Relaxed structures: amorphous SiO2/HfO2 with an oxide layer of 50% Nb and 50% Sr

Each slab has the added oxide between SiO2 below and HfO2 above. Learned potentials melted, quenched and relaxed it. DFT then relaxed only its middle, for up to 12 steps.

A slab (Hf24Nb4O110Si24Sr4), relaxed in r2SCAN:
166
Lattice="10.5 0 0 0 10.5 0 0 0 30" pbc="T T F"
O 3.506 0.895 5.426
O 6.03 0.002 5.553
O 0.724 1.404 5.577
O 8.492 1.073 5.654
O 3.828 8.836 5.865
Si 4.524 10.298 6.089
Si 2.151 1.126 6.309
Si 9.848 1.529 6.434
O 1.508 7.546 6.427
Si 7.138 0.727 6.499
O 4.62 3.964 6.539
O 7.426 4.479 6.483
O 1.972 4.996 6.635
O 9.909 5.659 6.717
O 9.697 3.078 6.84
Si 2.565 8.672 6.91
O 1.912 10.171 7.031
O 6.497 2.115 7.07
Si 6.124 3.7 7.141
Si 0.924 6.165 7.101
O 2.488 2.455 7.205
Si 3.104 3.962 7.206
Si 8.919 4.444 7.188
O 4.598 0.019 7.728
O 9.974 0.565 7.747
O 7.571 10.186 7.683
O 3.237 8.404 8.384
Si 8.942 10.105 8.565
O 6.092 4.233 8.685
O 3.309 4.565 8.671
O 0.801 6.593 8.67
O 8.658 4.427 8.807
O 9.435 8.549 8.799
Si 4.135 9.627 9.012
Si 10.498 7.67 9.607
Si 7.349 4.151 9.722
O 3.047 10.397 9.905
O 8.69 0.307 10.009
O 5.242 9.067 10.064
Si 3.009 4.137 10.199
O 0.859 8.894 10.247
O 2.804 2.504 10.332
O 7.532 2.702 10.373
O 9.682 6.907 10.748
O 1.619 4.777 10.8
O 7.348 5.4 10.769
Si 2.132 9.556 10.932
Si 7.797 1.24 11.032
O 6.313 0.589 11.149
O 4.192 4.487 11.23
Si 8.707 5.879 11.514
Si 5.783 9.619 11.532
O 9.571 4.524 11.673
Si 2.3 1.948 11.762
O 2.755 8.381 11.823
Si 0.612 4.211 11.94
O 1.906 0.36 11.976
O 0.802 2.576 11.982
O 7.03 8.711 12.123
O 8.445 1.255 12.491
Si 4.436 3.874 12.734
O 4.719 9.726 12.733
O 3.336 2.525 12.91
O 8.355 6.579 12.93
O 5.877 3.347 12.983
O 0.972 4.707 13.435
Si 7.246 7.682 13.365
Nb 3.058 9.005 13.644
Sr 10.377 0.642 13.661
O 5.868 6.95 13.703
O 3.931 4.948 13.838
O 1.257 9.12 14.004
Sr 7.221 2.224 14.362
O 9.367 3.464 14.625
Si 0.417 3.829 14.704
O 3.228 0.079 14.787
O 1.263 2.433 14.814
O 7.754 8.345 14.78
O 3.395 7.728 14.964
Hf 4.745 6.225 15.083
Hf 3.089 1.896 15.443
O 6.08 4.766 15.85
O 0.659 4.789 16.019
O 5.039 2.228 16.124
O 10.102 0.193 16.174
O 3.098 3.918 16.187
Si 7.417 8.265 16.394
Sr 1.571 9.271 16.441
Sr 8.539 4.702 16.566
O 5.898 7.622 16.619
O 8.174 2.16 16.877
O 7.588 9.804 16.911
Nb 5.061 3.807 17.119
O 2.433 1.179 17.195
O 8.442 7.229 17.157
O 4.1 5.836 17.256
O 1.519 6.855 17.313
Nb 2.061 5.038 17.365
Nb 8.894 0.651 17.463
O 0.814 3.845 18.405
O 6.397 3.784 18.385
O 3.509 3.393 18.614
Hf 5.064 7.328 18.581
O 0.046 8.825 18.748
O 10.463 1.182 18.782
O 3.401 8.504 18.768
Hf 1.8 2.045 18.851
O 8.855 5.024 18.904
O 6.829 8.286 18.968
Hf 8.692 7.148 19.247
Hf 1.534 7.47 19.294
O 2.401 5.687 19.404
O 8.393 0.245 19.505
O 5.077 5.748 19.778
O 5.226 0.37 19.948
O 10.495 6.454 20.114
O 1.974 0.549 20.173
Hf 7.06 4.451 20.246
Hf 10.382 4.451 20.213
Hf 10.336 10.125 20.236
Hf 6.834 9.751 20.342
Hf 3.688 4.402 20.382
Hf 3.62 9.84 20.406
O 7.5 6.303 20.494
O 1.734 3.354 20.765
O 8.823 8.674 20.825
O 5.322 3.373 20.895
O 8.767 3.393 20.854
O 5.127 8.47 20.865
O 1.751 8.632 20.889
O 6.982 4.55 22.477
O 3.477 4.551 22.481
O 10.492 4.55 22.481
O 3.486 9.799 22.488
O 6.99 9.8 22.49
O 10.491 9.801 22.485
O 3.489 2.023 22.681
O 6.993 2.025 22.678
O 10.492 2.024 22.683
O 3.485 7.275 22.682
O 6.986 7.274 22.673
O 10.485 7.276 22.676
Hf 1.74 3.141 22.969
Hf 5.239 3.14 22.963
Hf 8.743 3.139 22.965
Hf 1.735 8.392 22.969
Hf 5.237 8.392 22.973
Hf 8.737 8.392 22.968
Hf 3.49 0.554 24.072
Hf 6.992 0.557 24.072
Hf 10.491 0.553 24.073
Hf 3.483 5.802 24.066
Hf 6.984 5.804 24.061
Hf 10.485 5.806 24.066
O 1.736 4.512 24.443
O 5.232 4.511 24.431
O 8.736 4.514 24.433
O 1.738 9.761 24.444
O 5.239 9.762 24.445
O 8.744 9.761 24.442
O 1.742 1.704 24.499
O 5.243 1.704 24.492
O 8.74 1.704 24.499
O 1.732 6.954 24.496
O 5.237 6.951 24.494
O 8.733 6.954 24.493

A slab (Hf24Nb4O110Si24Sr4), relaxed in r2SCAN:
166
Lattice="10.5 0 0 0 10.5 0 0 0 29" pbc="T T F"
O 4.682 3.587 5.097
O 3.889 1.062 5.181
O 7.399 4.626 5.209
O 5.248 6.187 5.175
O 4.439 8.883 5.271
O 2.062 2.992 5.534
O 0.279 1.008 5.614
Si 5.783 4.693 5.593
Si 3.622 2.554 5.82
O 9.86 3.636 5.785
O 9.553 6.292 5.943
O 8.658 9.953 5.87
Si 5.192 7.603 5.969
Si 4.602 10.347 5.979
O 6.201 0.14 6.146
Si 0.587 2.57 6.106
Si 8.778 4.847 6.11
O 6.732 8.081 6.246
O 0.325 8.695 6.381
Si 10.162 10.208 6.411
Si 7.301 9.563 6.649
Si 10.303 7.266 7.035
O 5.727 4.439 7.185
O 4.367 7.405 7.34
O 3.867 2.398 7.44
O 4.069 10.345 7.524
O 0.714 2.523 7.722
O 8.222 4.952 7.656
O 1.017 6.368 7.651
O 10.142 0.188 7.965
Si 6.739 4.906 8.343
O 9.318 7.638 8.279
O 7.586 9.566 8.252
Si 4.22 1.172 8.466
Si 10.347 1.604 8.733
Si 4.479 6.776 8.813
O 8.87 2.243 8.878
O 5.95 6.115 8.985
O 5.717 1.153 9.105
O 3.175 5.84 9.059
Si 1.555 5.994 9.164
Si 8.474 8.648 9.236
O 6.793 3.775 9.502
O 3.283 1.432 9.746
O 0.779 4.699 9.802
O 4.655 7.841 10.037
O 0.59 1.5 10.123
Si 8.006 2.884 10.069
O 7.464 7.824 10.191
O 9.417 9.567 10.182
O 1.319 7.157 10.308
Si 6.03 0.862 10.676
O 8.919 3.919 10.9
Si 6.029 8.183 10.933
O 7.444 1.656 10.999
O 5.991 9.805 10.991
Si 3.532 2.153 11.229
Si 10.443 4.364 11.18
O 3.486 3.718 11.391
Si 0.836 1.614 11.717
O 4.994 1.575 11.689
Si 0.791 7.091 11.842
Si 9.532 9.674 11.801
O 10.377 5.751 12.027
O 2.375 1.373 12.122
O 0.558 3.177 12.079
O 10.368 8.331 12.239
O 10.347 0.492 12.327
O 5.978 7.325 12.284
O 8.149 9.582 12.525
Sr 4.294 5.548 12.609
O 1.976 7.016 12.957
Sr 7.992 7.581 13.756
Sr 7.477 0.934 13.915
O 5.368 10.263 14.168
O 9.22 2.636 14.3
O 2.517 9.243 14.275
O 4.982 3.979 14.501
Si 1.902 7.749 14.495
O 0.375 7.922 15.04
O 8.372 9.524 15.218
Nb 3.947 10.163 15.205
O 7.594 4.95 15.275
O 2.834 6.75 15.355
O 0.18 4.582 15.594
Nb 9.113 3.701 15.692
Sr 2.544 4.152 15.693
Nb 5.978 4.074 16.041
O 7.221 2.421 16.118
Hf 9.982 9.411 16.149
O 0.513 0.592 16.189
O 3.856 1.308 16.174
O 4.265 8.823 16.38
O 4.54 5.269 16.687
Hf 3.791 7.06 17.319
O 9.404 2.75 17.527
O 1.86 8.126 17.629
O 2.298 2.756 17.746
O 5.395 2.857 17.691
O 6.703 4.97 17.727
O 9.335 8.023 17.674
O 9.1 0.16 17.828
O 5.896 7.594 17.849
O 5.749 0.279 17.938
O 9.355 5.462 17.933
O 2.176 5.555 17.885
Hf 0.617 1.438 18.009
Hf 7.476 1.466 17.986
O 2.384 0.288 18.088
Nb 3.995 1.416 18.203
Hf 0.51 6.706 18.271
Hf 7.635 6.682 18.268
O 3.91 8.13 19.231
Hf 5.732 9.181 19.313
O 7.53 2.865 19.398
Hf 9.305 4.001 19.357
Hf 2.306 4.109 19.354
Hf 5.727 4.128 19.355
Hf 2.216 9.233 19.366
Hf 9.212 9.361 19.432
O 0.503 2.927 19.53
O 3.966 2.737 19.634
O 0.444 0.172 19.718
O 0.447 8.105 19.732
O 7.563 8.143 19.669
O 4.105 0.106 19.813
O 7.518 0.159 19.809
O 4.099 5.297 19.776
O 0.546 5.405 19.865
O 7.524 5.435 19.905
O 2.273 4.235 21.489
O 5.772 4.234 21.489
O 9.267 4.236 21.492
O 2.283 9.485 21.486
O 5.784 9.484 21.49
O 9.278 9.487 21.486
O 2.276 1.514 21.679
O 5.777 1.513 21.686
O 9.276 1.517 21.683
O 2.277 6.763 21.683
O 5.779 6.764 21.686
O 9.278 6.764 21.684
Hf 0.526 0.402 21.965
Hf 4.026 0.4 21.969
Hf 7.527 0.4 21.972
Hf 7.526 5.649 21.974
Hf 0.526 5.651 21.972
Hf 4.027 5.651 21.97
Hf 2.273 2.986 23.073
Hf 5.773 2.988 23.075
Hf 9.273 2.986 23.076
Hf 2.28 8.238 23.071
Hf 5.781 8.237 23.076
Hf 9.28 8.237 23.073
O 0.519 4.282 23.446
O 4.022 4.285 23.447
O 7.516 4.282 23.45
O 0.529 9.533 23.438
O 4.031 9.536 23.447
O 7.532 9.533 23.448
O 0.525 1.839 23.496
O 4.021 1.842 23.495
O 7.525 1.84 23.5
O 0.53 7.091 23.5
O 4.029 7.094 23.495
O 7.531 7.09 23.501

A slab (Hf24Nb4O110Si24Sr4), relaxed in r2SCAN:
166
Lattice="10.5 0 0 0 10.5 0 0 0 30" pbc="T T F"
O 6.337 0.711 5.54
O 6.951 3.549 5.471
O 4.456 2.57 5.841
O 8.089 6.135 5.796
O 9.718 8.455 5.853
Si 6.037 2.273 5.982
O 7.079 8.586 6.023
O 1.895 8.942 6.005
O 0.237 0.528 6.148
Si 7.242 4.876 6.443
Si 8.378 7.651 6.388
Si 0.393 9.435 6.447
O 2.039 2.406 6.478
O 3.613 6.975 6.532
O 4.548 9.423 6.512
Si 6.135 9.835 6.462
O 5.799 5.492 6.837
Si 3.227 8.515 6.86
O 9.952 2.892 6.969
Si 0.662 1.818 7.054
Si 3.451 2.865 7.097
O 3.433 4.455 7.379
Si 4.321 5.8 7.403
O 6.229 2.314 7.58
O 8.01 4.345 7.788
O 8.595 7.397 7.976
O 6.647 10.227 7.959
O 0.296 9.447 8.06
Si 8.977 3.139 8.251
O 2.76 8.645 8.434
O 3.767 2.085 8.514
Si 6.831 1.205 8.58
O 0.946 1.65 8.665
O 8.358 1.677 8.682
O 4.397 6.359 8.899
Si 1.286 8.733 9.121
O 0.512 7.299 9.298
Si 9.358 7.358 9.411
O 9.835 3.455 9.603
O 5.881 1.221 9.884
Si 0.715 2.651 9.918
Si 4.326 1.683 9.996
O 1.806 3.849 10.124
O 8.951 5.994 10.209
O 8.936 8.59 10.395
O 3.248 0.638 10.54
Si 4.233 6.527 10.479
O 1.29 9.511 10.514
O 2.641 6.316 10.815
O 4.865 7.903 10.953
O 0.83 1.629 11.165
O 4.438 2.78 11.192
Si 1.845 0.329 11.271
Si 1.868 4.976 11.305
O 5.018 5.319 11.261
Si 9.39 5.737 11.748
O 0.398 5.179 11.901
Si 8.701 8.55 12.033
Si 4.375 4.101 12.093
O 7.116 8.502 12.289
Si 5.484 8.587 12.315
O 2.826 4.375 12.495
O 8.373 4.678 12.459
O 4.99 10.05 12.466
O 9.306 7.118 12.554
O 1.94 0.037 12.841
O 9.516 9.662 12.855
O 5.221 3.861 13.455
O 4.974 7.612 13.549
O 7.327 2.326 13.634
Nb 7.138 4.264 13.805
Sr 5.109 1.208 13.902
Hf 0.533 10.066 14.123
O 6.666 5.958 14.538
O 9.864 1.138 14.921
O 1.018 8.388 14.942
Si 5.501 7.025 14.952
Nb 8.157 1.773 15.352
O 7.877 3.836 15.47
O 1.769 0.436 15.642
O 6.938 0.51 15.621
O 4.317 6.286 15.841
O 4.059 1.745 16.002
O 5.844 8.14 16.074
O 0.952 3.093 16.432
O 9.606 6.965 16.353
Sr 3.154 4.052 16.511
Si 3.113 0.604 16.565
O 3.76 9.6 16.731
Sr 9.78 4.672 16.809
Nb 0.399 8.082 16.755
O 10.052 9.774 16.851
Hf 0.344 1.349 16.968
O 2.182 6.987 17.061
O 8.685 2.09 17.217
Nb 4.061 7.792 17.226
Sr 7.338 9.587 17.673
O 2.375 1.075 17.945
O 5.541 7.584 18.594
O 3.283 4.902 18.731
O 6.303 1.171 18.813
O 8.42 4.617 18.775
O 0.572 4.891 18.85
O 8.297 7.703 18.776
O 0.488 7.891 18.814
O 5.895 4.494 18.89
O 0.149 1.25 18.954
O 3.207 8.083 18.958
Hf 7.214 2.938 19.09
Hf 7.195 6.2 19.32
Hf 1.951 6.367 19.287
Hf 2.029 1.196 19.992
O 3.519 10.33 20.215
O 3.591 2.535 20.266
Hf 4.416 4.49 20.339
Hf 9.649 7.94 20.321
O 8.702 9.739 20.324
O 8.682 2.703 20.418
Hf 9.941 4.497 20.395
Hf 5.111 0.988 20.456
Hf 4.592 8.066 20.466
Hf 9.625 0.891 20.612
O 8.65 6.17 20.756
O 3.419 6.326 20.784
O 0.804 2.744 20.948
O 6.066 2.879 20.876
O 0.684 6.338 20.937
O 5.943 6.408 20.894
O 5.919 9.674 20.924
O 0.849 10.206 20.93
O 4.814 1.087 22.571
O 10.066 1.087 22.564
O 4.815 4.587 22.572
O 10.066 4.588 22.566
O 4.816 8.086 22.571
O 10.066 8.086 22.567
O 2.093 1.082 22.766
O 7.341 1.082 22.767
O 2.093 4.582 22.765
O 7.342 4.583 22.766
O 2.094 8.082 22.763
O 7.344 8.081 22.767
Hf 0.981 2.832 23.049
Hf 0.98 6.332 23.049
Hf 0.981 9.832 23.05
Hf 6.229 2.832 23.055
Hf 6.23 6.332 23.055
Hf 6.23 9.831 23.056
Hf 3.566 1.081 24.156
Hf 8.818 1.081 24.15
Hf 3.565 4.581 24.155
Hf 8.817 4.582 24.151
Hf 3.565 8.08 24.154
Hf 8.818 8.08 24.153
O 4.862 2.834 24.529
O 10.113 2.833 24.521
O 4.861 6.335 24.529
O 10.114 6.335 24.523
O 4.861 9.834 24.528
O 10.113 9.836 24.523
O 2.42 2.833 24.577
O 7.673 2.832 24.577
O 2.42 6.332 24.576
O 7.672 6.331 24.58
O 2.421 9.832 24.578
O 7.673 9.831 24.578

A slab (Hf24Nb4O110Si24Sr4), relaxed in r2SCAN:
166
Lattice="10.5 0 0 0 10.5 0 0 0 30" pbc="T T F"
O 7.549 8.555 5.486
O 10.416 8.448 5.623
O 9.002 6.321 5.667
O 5.518 10.246 5.83
O 6.22 2.295 6.018
Si 8.935 7.883 6.027
O 3.552 1.296 6.127
O 8.865 1.651 6.211
O 2.268 9.375 6.239
O 2.024 6.709 6.28
O 0.997 1.225 6.356
O 0.493 4.634 6.426
Si 5.123 1.172 6.508
O 8.237 4.099 6.477
Si 1.264 8.144 6.526
Si 6.49 9.203 6.565
Si 7.66 2.62 6.73
Si 9.44 5.14 6.695
Si 2.34 0.419 6.762
Si 1.809 5.321 7.146
Si 10.136 1.412 7.181
O 3.163 4.462 7.448
O 5.609 8.139 7.42
O 8.773 8.165 7.636
O 7.305 10.165 7.613
O 9.89 0.076 8.059
O 5.156 1.197 8.146
O 0.75 8.021 8.076
O 10.246 2.674 8.209
O 9.471 5.821 8.173
O 7.465 2.416 8.334
Si 8.641 9.618 8.338
O 2.434 0.303 8.371
O 1.423 5.681 8.699
O 5.323 3.706 8.846
Si 4.047 4.688 8.84
O 4.529 6.225 8.852
Si 0.167 6.698 8.872
Si 5.025 7.752 8.896
Si 6.013 2.256 9.043
O 3.753 8.69 9.313
Si 2.922 9.995 9.661
Si 10.22 2.486 9.933
O 6.262 7.799 9.887
O 8.284 9.506 9.915
O 3.251 4.351 10.174
O 10.479 7.052 10.427
O 1.644 9.39 10.433
O 0.199 1.042 10.504
O 3.64 0.568 10.634
O 6.251 2.03 10.594
O 0.749 3.565 10.591
O 8.818 2.747 10.767
Si 7.311 8.545 10.824
Si 2.201 4.018 11.337
Si 0.78 10.337 11.409
O 8.285 7.453 11.491
Si 7.37 2.616 11.646
Si 9.848 7.733 11.793
O 6.487 9.197 12.02
O 10.184 9.322 12.014
Si 3.247 1.152 12.104
O 2.858 2.707 12.072
O 7.18 4.028 12.353
Sr 9.768 4.655 12.424
O 1.867 5.171 12.352
O 1.853 0.36 12.539
O 7.276 1.38 12.724
O 4.521 0.887 13.045
O 10.259 6.951 13.112
O 4.584 7.883 13.421
Si 6.057 8.491 13.464
Si 6.01 1.039 13.698
Sr 2.193 7.426 13.782
Sr 5.562 5.327 14.088
O 7.038 7.372 14.081
O 6.314 9.982 14.329
O 10.264 3.726 14.51
O 5.927 2.272 14.739
Sr 9.161 7.159 15.413
O 3.27 6.104 15.49
O 0.853 8.555 15.649
O 8.841 9.75 15.568
O 0.329 1.474 16.101
Nb 10.405 3.336 16.24
Nb 7.068 9.895 16.38
O 5.36 0.283 16.481
Hf 0.087 10.055 16.547
O 4.634 4.066 16.556
O 8.795 4.42 16.624
O 1.477 4.29 16.722
O 7.681 1.197 16.843
Hf 5.747 2.218 16.766
O 7.356 8.106 16.886
Nb 3.207 5.231 17.033
O 4.233 6.542 18.114
O 4.409 2.051 18.296
O 9.432 6.409 18.337
O 9.42 9.812 18.292
O 9.54 2.72 18.378
O 1.747 6.43 18.357
O 1.557 9.873 18.356
O 1.773 2.301 18.526
O 6.854 2.918 18.456
Hf 8.283 4.609 18.609
O 6.93 6.182 18.647
O 4.044 9.783 18.583
O 6.915 9.885 18.551
Hf 8.103 7.923 18.848
Hf 2.962 8.023 18.847
Hf 8.223 1.138 18.885
Nb 2.963 0.936 19.013
O 4.366 4.456 19.868
Hf 0.398 6.223 19.9
Hf 0.434 2.85 19.987
Hf 5.443 6.106 19.994
Hf 0.241 9.749 20.031
Hf 5.465 2.842 20.06
O 9.65 4.552 20.07
Hf 5.507 9.751 20.066
O 9.667 8.044 20.212
O 9.698 1.008 20.258
O 4.391 7.928 20.258
O 6.885 1.068 20.446
O 1.69 8.066 20.429
O 1.713 0.88 20.535
O 4.284 1.005 20.474
O 6.874 4.443 20.504
O 1.565 4.508 20.483
O 6.893 8.094 20.467
O 0.489 2.762 22.134
O 5.737 2.759 22.144
O 0.49 6.254 22.133
O 5.738 6.256 22.143
O 0.493 9.754 22.133
O 5.742 9.755 22.142
O 3.017 2.75 22.335
O 8.264 2.754 22.339
O 3.017 6.25 22.338
O 8.266 6.253 22.339
O 3.019 9.751 22.332
O 8.267 9.753 22.334
Hf 1.907 1 22.617
Hf 7.154 1.003 22.627
Hf 1.903 4.501 22.62
Hf 7.152 4.504 22.629
Hf 1.907 7.999 22.618
Hf 7.155 8.004 22.627
Hf 4.488 2.749 23.728
Hf 9.742 2.754 23.721
Hf 4.489 6.249 23.728
Hf 9.743 6.252 23.722
Hf 4.489 9.749 23.725
Hf 9.743 9.752 23.719
O 0.537 1.005 24.087
O 3.342 0.998 24.149
O 5.785 1.003 24.099
O 8.598 1.002 24.149
O 0.535 4.506 24.095
O 5.782 4.504 24.102
O 0.537 8.002 24.09
O 3.342 8.002 24.149
O 5.785 8.002 24.099
O 8.597 8.005 24.15
O 3.342 4.498 24.151
O 8.595 4.503 24.152

A slab (Hf24Nb4O110Si24Sr4), relaxed in r2SCAN:
166
Lattice="10.5 0 0 0 10.5 0 0 0 29" pbc="T T F"
O 5.884 4.93 5.139
O 6.747 2.186 5.225
O 7.482 9.965 5.291
O 4.007 6.961 5.424
O 6.456 7.503 5.437
O 4.28 2.982 5.588
O 2.08 8.963 5.632
O 2.395 1.121 5.707
Si 5.82 3.424 5.795
O 1.711 3.65 5.791
O 1.597 6.34 5.761
Si 5.43 6.338 5.867
Si 7.099 0.85 6.092
Si 2.645 7.499 6.113
O 8.898 7.745 6.15
Si 7.484 8.54 6.103
Si 2.865 2.581 6.228
O 9.919 5.189 6.211
Si 1.023 4.974 6.402
Si 1.762 10.338 6.462
O 0.201 0.15 6.791
O 5.765 0.5 6.991
Si 9.241 6.435 7.04
O 8.332 1.097 7.112
O 6.34 3.605 7.336
O 5.428 6.012 7.482
O 7.943 5.783 7.731
O 2.886 7.628 7.718
O 7.07 8.876 7.651
O 3.097 2.569 7.827
Si 9.657 0.679 7.922
O 2.472 10.2 7.906
O 1.308 4.886 8.004
Si 6.574 5.019 8.119
O 10.321 6.966 8.161
Si 6.027 9.979 8.242
Si 3.154 8.936 8.64
O 10.076 2.051 8.716
O 4.735 9.194 8.77
Si 2.253 3.709 8.89
O 9.487 10.036 9.039
O 6.508 0.467 9.416
O 9.703 4.59 9.611
Si 10.097 6.161 9.587
O 6.678 5.008 9.734
O 3.42 4.031 9.923
Si 9.936 2.986 10.099
O 1.2 3.115 10.054
O 8.742 6.873 10.119
O 2.447 8.699 10.07
O 8.311 2.377 10.363
O 0.89 6.52 10.587
Si 9.648 10.129 10.649
Si 7.315 1.144 10.68
Si 7.52 6.023 10.724
Sr 3.82 1.607 10.755
Si 1.329 8.05 11.066
O 10.428 8.812 11.092
O 0.072 0.878 11.16
O 6.47 7.165 11.18
O 8.178 10.379 11.275
O 6.069 1.546 11.629
O 3.791 6.161 11.727
O 10.03 3.437 11.882
Sr 1.977 4.655 11.986
O 8.102 5.299 12.03
O 2.391 0.223 12.367
Nb 5.035 7.19 12.372
O 4.407 8.98 12.507
O 1.949 8.088 12.557
Si 8.794 4.051 12.781
Nb 0.548 1.154 13.051
O 7.524 3.119 13.072
Si 2.885 9.366 13.1
O 4.162 2.17 13.262
O 9.298 1.327 13.629
Nb 6.135 2.038 13.65
O 8.83 8.728 13.595
O 1.683 2.644 13.675
O 5.419 6.551 14.083
O 0.552 10.216 14.149
O 6.781 0.453 14.227
O 9.352 4.505 14.243
Si 3.167 2.818 14.408
O 3.474 4.412 14.506
Nb 8.729 10.102 14.611
O 3.108 9.319 14.673
O 5.74 3.086 15.14
Hf 5.188 5.041 15.542
Sr 5.226 8.647 15.582
Si 8.645 4.442 15.731
O 7.211 5.259 15.79
O 3.17 2.121 15.866
O 7.428 9.24 15.873
O 8.566 2.891 16.262
Sr 1.466 9.516 16.335
O 9.643 10.052 16.361
O 4.246 6.62 16.525
O 9.518 5.269 16.838
O 4.487 4.24 17.533
Hf 8.175 9.481 17.67
O 6.816 0.71 17.783
O 1.726 0.968 17.83
Hf 2.963 2.556 17.799
O 1.856 4.268 17.823
O 1.769 7.472 17.784
O 6.864 7.646 17.833
Hf 3.089 5.948 17.967
Hf 8.165 2.273 18.106
O 7.287 4.21 18.201
Hf 8.272 6.127 18.171
O 9.41 7.972 18.296
O 9.21 0.466 18.727
O 4.614 9.419 18.92
O 4.486 2.222 19.094
O 9.84 2.799 19.083
Hf 5.692 4.189 19.323
Hf 5.661 0.564 19.408
Hf 0.524 0.888 19.393
Hf 0.569 4.287 19.438
O 4.513 6.088 19.376
Hf 0.567 7.609 19.362
Hf 5.693 7.798 19.436
O 9.781 5.827 19.509
O 1.243 9.49 19.82
O 6.935 2.406 19.883
O 1.793 2.56 19.892
O 1.839 5.967 19.891
O 6.992 6.01 19.901
O 7.029 9.444 19.89
O 0.559 0.737 21.526
O 5.81 0.734 21.528
O 0.555 4.224 21.536
O 5.806 4.224 21.53
O 0.557 7.723 21.525
O 5.808 7.725 21.523
O 3.083 0.727 21.716
O 8.334 0.731 21.724
O 3.08 4.223 21.73
O 8.331 4.228 21.733
O 3.079 7.721 21.714
O 8.331 7.729 21.721
Hf 1.964 2.474 22.015
Hf 7.215 2.478 22.017
Hf 1.963 5.972 22.015
Hf 7.215 5.977 22.012
Hf 1.968 9.475 22.003
Hf 7.218 9.479 22.011
Hf 4.549 0.724 23.107
Hf 9.803 0.728 23.11
Hf 4.551 4.222 23.112
Hf 9.799 4.227 23.119
Hf 4.548 7.722 23.102
Hf 9.8 7.727 23.108
O 0.591 2.474 23.489
O 3.4 2.47 23.541
O 5.839 2.476 23.487
O 8.652 2.477 23.546
O 0.59 5.979 23.486
O 3.401 5.977 23.538
O 5.839 5.976 23.479
O 8.65 5.982 23.54
O 0.591 9.479 23.47
O 3.401 9.472 23.528
O 5.839 9.475 23.474
O 8.652 9.478 23.539
